Relaxed structures: F-43m GaP(110) on Pnma BaCO3(001)

5 cells of GaP(110) on 3 of BaCO3(001), with [001] along [010]; the film is strained by −2.1% and −2.1% in the plane and +1.3% along its normal. The learned potential PET-MAD placed the film on the substrate, for up to three pairs of terminations. DFT then relaxed up to 6 Å on each side of the interface, with the rest of the substrate held and the rest of the film rigid, and the same atoms of each slab alone.

The interface (30 Ba, 30 C, 50 Ga, 90 O and 50 P atoms), relaxed in r2SCAN+rVV10:
250
Lattice="5.3228 0 0 0 18.8141 0 0 0 56" pbc="T T F"
O 3.989 0.773 7.286
O 3.989 7.044 7.286
O 3.989 13.315 7.286
Ba 1.331 1.686 7.385
Ba 1.331 7.957 7.385
Ba 1.331 14.229 7.385
O 2.867 3.624 8.152
O 5.113 3.614 8.157
O 2.867 9.895 8.152
O 5.113 9.886 8.157
O 2.867 16.166 8.152
O 5.113 16.157 8.157
C 3.991 0.594 8.548
C 3.991 6.865 8.548
C 3.991 13.137 8.548
C 3.989 3.666 8.775
C 3.989 9.937 8.775
C 3.989 16.209 8.775
O 2.879 0.541 9.213
O 5.107 0.532 9.207
O 2.879 6.813 9.213
O 5.107 6.804 9.207
O 2.879 13.084 9.213
O 5.107 13.075 9.207
O 3.988 3.779 10.071
O 3.988 10.05 10.071
O 3.988 16.322 10.071
Ba 1.329 4.746 10.186
Ba 1.329 11.017 10.186
Ba 1.329 17.288 10.186
Ba 3.993 1.553 11.653
Ba 3.993 7.824 11.653
Ba 3.993 14.096 11.653
O 1.33 2.549 11.807
O 1.33 8.821 11.807
O 1.33 15.092 11.807
O 0.21 5.743 12.552
O 2.452 5.743 12.552
O 0.21 12.015 12.552
O 2.452 12.015 12.552
O 0.21 18.286 12.552
O 2.452 18.286 12.552
C 1.331 2.607 13.094
C 1.331 8.878 13.094
C 1.331 15.149 13.094
C 1.331 5.742 13.201
C 1.331 12.014 13.201
C 1.331 18.285 13.201
O 0.21 2.608 13.743
O 2.452 2.608 13.743
O 0.21 8.879 13.743
O 2.452 8.879 13.743
O 0.21 15.15 13.743
O 2.452 15.15 13.743
O 1.331 5.693 14.494
O 1.331 11.965 14.494
O 1.331 18.236 14.494
Ba 3.992 4.678 14.629
Ba 3.992 10.949 14.629
Ba 3.992 17.221 14.629
Ba 1.331 1.593 16.125
Ba 1.331 7.865 16.125
Ba 1.331 14.136 16.125
O 3.992 0.578 16.26
O 3.992 6.849 16.26
O 3.992 13.121 16.26
O 2.871 3.664 17.012
O 5.113 3.664 17.012
O 2.871 9.935 17.012
O 5.113 9.935 17.012
O 2.871 16.207 17.012
O 5.113 16.207 17.012
C 3.992 0.529 17.554
C 3.992 6.8 17.554
C 3.992 13.072 17.554
C 3.992 3.665 17.66
C 3.992 9.936 17.66
C 3.992 16.207 17.66
O 2.871 0.528 18.202
O 5.113 0.528 18.202
O 2.871 6.8 18.202
O 5.113 6.8 18.202
O 2.871 13.071 18.202
O 5.113 13.071 18.202
O 3.992 3.714 18.953
O 3.992 9.985 18.953
O 3.992 16.256 18.953
Ba 1.331 4.729 19.088
Ba 1.331 11.001 19.088
Ba 1.331 17.272 19.088
Ba 3.992 1.542 20.584
Ba 3.992 7.814 20.584
Ba 3.992 14.085 20.584
O 1.331 2.558 20.72
O 1.331 8.829 20.72
O 1.331 15.1 20.72
O 0.21 5.743 21.471
O 2.452 5.743 21.471
O 0.21 12.015 21.471
O 2.452 12.015 21.471
O 0.21 18.286 21.471
O 2.452 18.286 21.471
C 1.331 2.607 22.013
C 1.331 8.878 22.013
C 1.331 15.149 22.013
C 1.331 5.742 22.119
C 1.331 12.014 22.119
C 1.331 18.285 22.119
O 0.21 2.608 22.661
O 2.452 2.608 22.661
O 0.21 8.879 22.661
O 2.452 8.879 22.661
O 0.21 15.15 22.661
O 2.452 15.15 22.661
O 1.33 5.693 23.407
O 1.331 11.957 23.407
O 1.33 18.227 23.406
Ba 3.986 4.691 23.562
Ba 3.991 10.961 23.575
Ba 3.99 17.227 23.558
Ba 1.319 1.593 25.033
Ba 1.32 7.89 25.056
Ba 1.331 14.14 25.051
O 3.989 0.612 25.163
O 3.981 6.89 25.182
O 4 13.154 25.177
O 5.064 3.638 25.966
O 2.84 3.663 25.968
O 2.874 9.95 26.021
O 5.103 9.955 26.008
O 2.873 16.221 25.97
O 5.102 16.214 25.962
C 3.983 0.552 26.465
C 3.969 6.819 26.483
C 3.992 13.084 26.479
C 3.952 3.687 26.634
C 3.99 16.264 26.63
C 3.992 10.008 26.676
O 2.858 0.529 27.081
O 5.101 0.536 27.094
O 2.842 6.781 27.095
O 5.086 6.806 27.116
O 2.865 13.054 27.091
O 5.111 13.065 27.108
Ba 1.281 4.804 27.768
Ba 1.319 17.38 27.788
O 3.953 3.829 27.905
O 3.999 10.175 27.945
Ba 1.327 11.093 27.86
O 3.994 16.419 27.898
P 2.375 1.402 30.661
P 2.377 8.945 30.692
P 2.412 12.7 30.724
P 2.425 5.181 30.815
P 2.409 16.46 30.797
Ga 3.573 3.255 31.262
Ga 3.575 7.094 31.281
Ga 3.566 10.804 31.292
Ga 3.592 14.574 31.275
Ga 3.557 18.37 31.316
Ga 1.297 1.414 32.786
Ga 1.254 5.175 32.847
Ga 1.289 8.936 32.801
Ga 1.286 12.695 32.808
Ga 1.262 16.464 32.847
P 5.227 3.278 32.886
P 5.224 7.07 32.9
P 5.235 10.814 32.892
P 5.232 14.572 32.901
P 5.231 18.358 32.904
P 2.538 1.413 34.809
Ga 3.91 3.286 34.845
P 2.544 5.172 34.824
P 2.541 8.941 34.813
Ga 3.913 10.817 34.847
P 2.542 12.695 34.815
P 2.547 16.464 34.826
Ga 3.903 7.061 34.852
Ga 3.906 14.576 34.85
Ga 3.907 18.352 34.853
Ga 1.256 1.411 36.779
P 5.223 3.293 36.779
Ga 1.256 5.174 36.779
P 5.223 7.056 36.779
Ga 1.256 8.937 36.779
P 5.223 10.818 36.779
Ga 1.256 12.7 36.779
P 5.223 14.581 36.779
Ga 1.256 16.462 36.779
P 5.223 18.344 36.779
P 2.561 1.411 38.726
Ga 3.917 3.292 38.725
P 2.561 5.174 38.726
Ga 3.917 7.055 38.725
P 2.561 8.937 38.726
Ga 3.917 10.818 38.725
P 2.561 12.7 38.726
Ga 3.917 14.581 38.725
P 2.561 16.463 38.726
Ga 3.917 18.344 38.725
Ga 1.256 1.411 40.672
P 5.223 3.293 40.672
Ga 1.256 5.174 40.672
P 5.223 7.056 40.672
Ga 1.256 8.937 40.672
P 5.223 10.818 40.672
Ga 1.256 12.7 40.672
P 5.223 14.581 40.672
Ga 1.256 16.462 40.672
P 5.223 18.344 40.672
P 2.561 1.411 42.618
Ga 3.917 3.292 42.618
P 2.561 5.174 42.618
Ga 3.917 7.055 42.618
P 2.561 8.937 42.618
Ga 3.917 10.818 42.618
P 2.561 12.7 42.618
Ga 3.917 14.581 42.618
P 2.561 16.463 42.618
Ga 3.917 18.344 42.618
Ga 1.237 1.411 44.534
Ga 1.237 5.173 44.534
Ga 1.237 8.936 44.534
Ga 1.237 12.699 44.534
Ga 1.237 16.462 44.534
P 5.197 3.292 44.58
P 5.197 7.055 44.58
P 5.197 10.818 44.58
P 5.197 14.58 44.58
P 5.197 18.343 44.58
P 2.557 1.408 46.479
P 2.557 5.171 46.479
P 2.557 8.934 46.479
P 2.557 12.697 46.479
P 2.557 16.46 46.479
Ga 3.92 3.29 46.586
Ga 3.92 7.053 46.586
Ga 3.92 10.816 46.586
Ga 3.92 14.579 46.586
Ga 3.92 18.341 46.586
Ga 0.871 1.406 48.06
Ga 0.871 5.169 48.06
Ga 0.871 8.932 48.06
Ga 0.871 12.695 48.06
Ga 0.871 16.458 48.06
P 5.044 3.287 48.679
P 5.044 7.05 48.679
P 5.044 10.813 48.679
P 5.044 14.576 48.679
P 5.044 18.338 48.679

The strained slab of F-43m GaP(110) alone (50 Ga and 50 P atoms), relaxed in r2SCAN+rVV10:
100
Lattice="5.3228 0 0 0 18.8141 0 0 0 32" pbc="T T F"
P 2.36 1.408 7.02
P 2.362 5.171 7.021
P 2.361 8.934 7.02
P 2.36 12.697 7.022
P 2.36 16.46 7.02
Ga 3.51 3.289 7.638
Ga 3.511 7.054 7.638
Ga 3.51 10.817 7.638
Ga 3.509 14.579 7.638
Ga 3.51 18.342 7.638
Ga 1.238 1.411 9.113
Ga 1.238 5.174 9.113
Ga 1.238 8.938 9.112
Ga 1.236 12.7 9.114
Ga 1.238 16.462 9.113
P 5.198 3.292 9.215
P 5.198 7.056 9.216
P 5.197 10.818 9.216
P 5.196 14.581 9.216
P 5.198 18.343 9.215
P 2.517 1.413 11.117
P 2.518 5.176 11.117
P 2.517 8.939 11.116
P 2.517 12.702 11.117
P 2.517 16.464 11.117
Ga 3.882 3.294 11.163
Ga 3.881 7.058 11.163
Ga 3.881 10.821 11.163
Ga 3.881 14.583 11.163
Ga 3.881 18.346 11.162
Ga 1.237 1.414 13.08
P 5.204 3.296 13.08
Ga 1.237 5.176 13.08
P 5.204 7.058 13.08
Ga 1.237 8.939 13.08
P 5.204 10.821 13.08
Ga 1.237 12.702 13.08
P 5.204 14.584 13.08
Ga 1.237 16.465 13.08
P 5.204 18.347 13.08
P 2.542 1.414 15.026
Ga 3.898 3.295 15.026
P 2.542 5.177 15.026
Ga 3.898 7.058 15.026
P 2.542 8.94 15.026
Ga 3.898 10.821 15.026
P 2.542 12.703 15.026
Ga 3.898 14.584 15.026
P 2.542 16.465 15.026
Ga 3.898 18.346 15.026
Ga 1.237 1.414 16.972
P 5.204 3.296 16.972
Ga 1.237 5.176 16.972
P 5.204 7.058 16.972
Ga 1.237 8.939 16.972
P 5.204 10.821 16.972
Ga 1.237 12.702 16.972
P 5.204 14.584 16.972
Ga 1.237 16.465 16.972
P 5.204 18.347 16.972
P 2.542 1.414 18.919
Ga 3.898 3.295 18.919
P 2.542 5.177 18.919
Ga 3.898 7.058 18.919
P 2.542 8.94 18.919
Ga 3.898 10.821 18.919
P 2.542 12.703 18.919
Ga 3.898 14.584 18.919
P 2.542 16.465 18.919
Ga 3.898 18.346 18.919
Ga 1.218 1.413 20.834
Ga 1.218 5.176 20.834
Ga 1.218 8.939 20.834
Ga 1.218 12.702 20.834
Ga 1.218 16.465 20.834
P 5.178 3.295 20.881
P 5.178 7.058 20.881
P 5.178 10.82 20.881
P 5.178 14.583 20.881
P 5.178 18.346 20.881
P 2.538 1.411 22.779
P 2.538 5.174 22.779
P 2.538 8.937 22.779
P 2.538 12.7 22.779
P 2.538 16.462 22.779
Ga 3.901 3.293 22.886
Ga 3.901 7.056 22.886
Ga 3.901 10.818 22.886
Ga 3.901 14.581 22.886
Ga 3.901 18.344 22.886
Ga 0.852 1.409 24.36
Ga 0.852 5.172 24.36
Ga 0.852 8.935 24.36
Ga 0.852 12.697 24.36
Ga 0.852 16.46 24.36
P 5.025 3.29 24.98
P 5.025 7.053 24.98
P 5.025 10.815 24.98
P 5.025 14.578 24.98
P 5.025 18.341 24.98
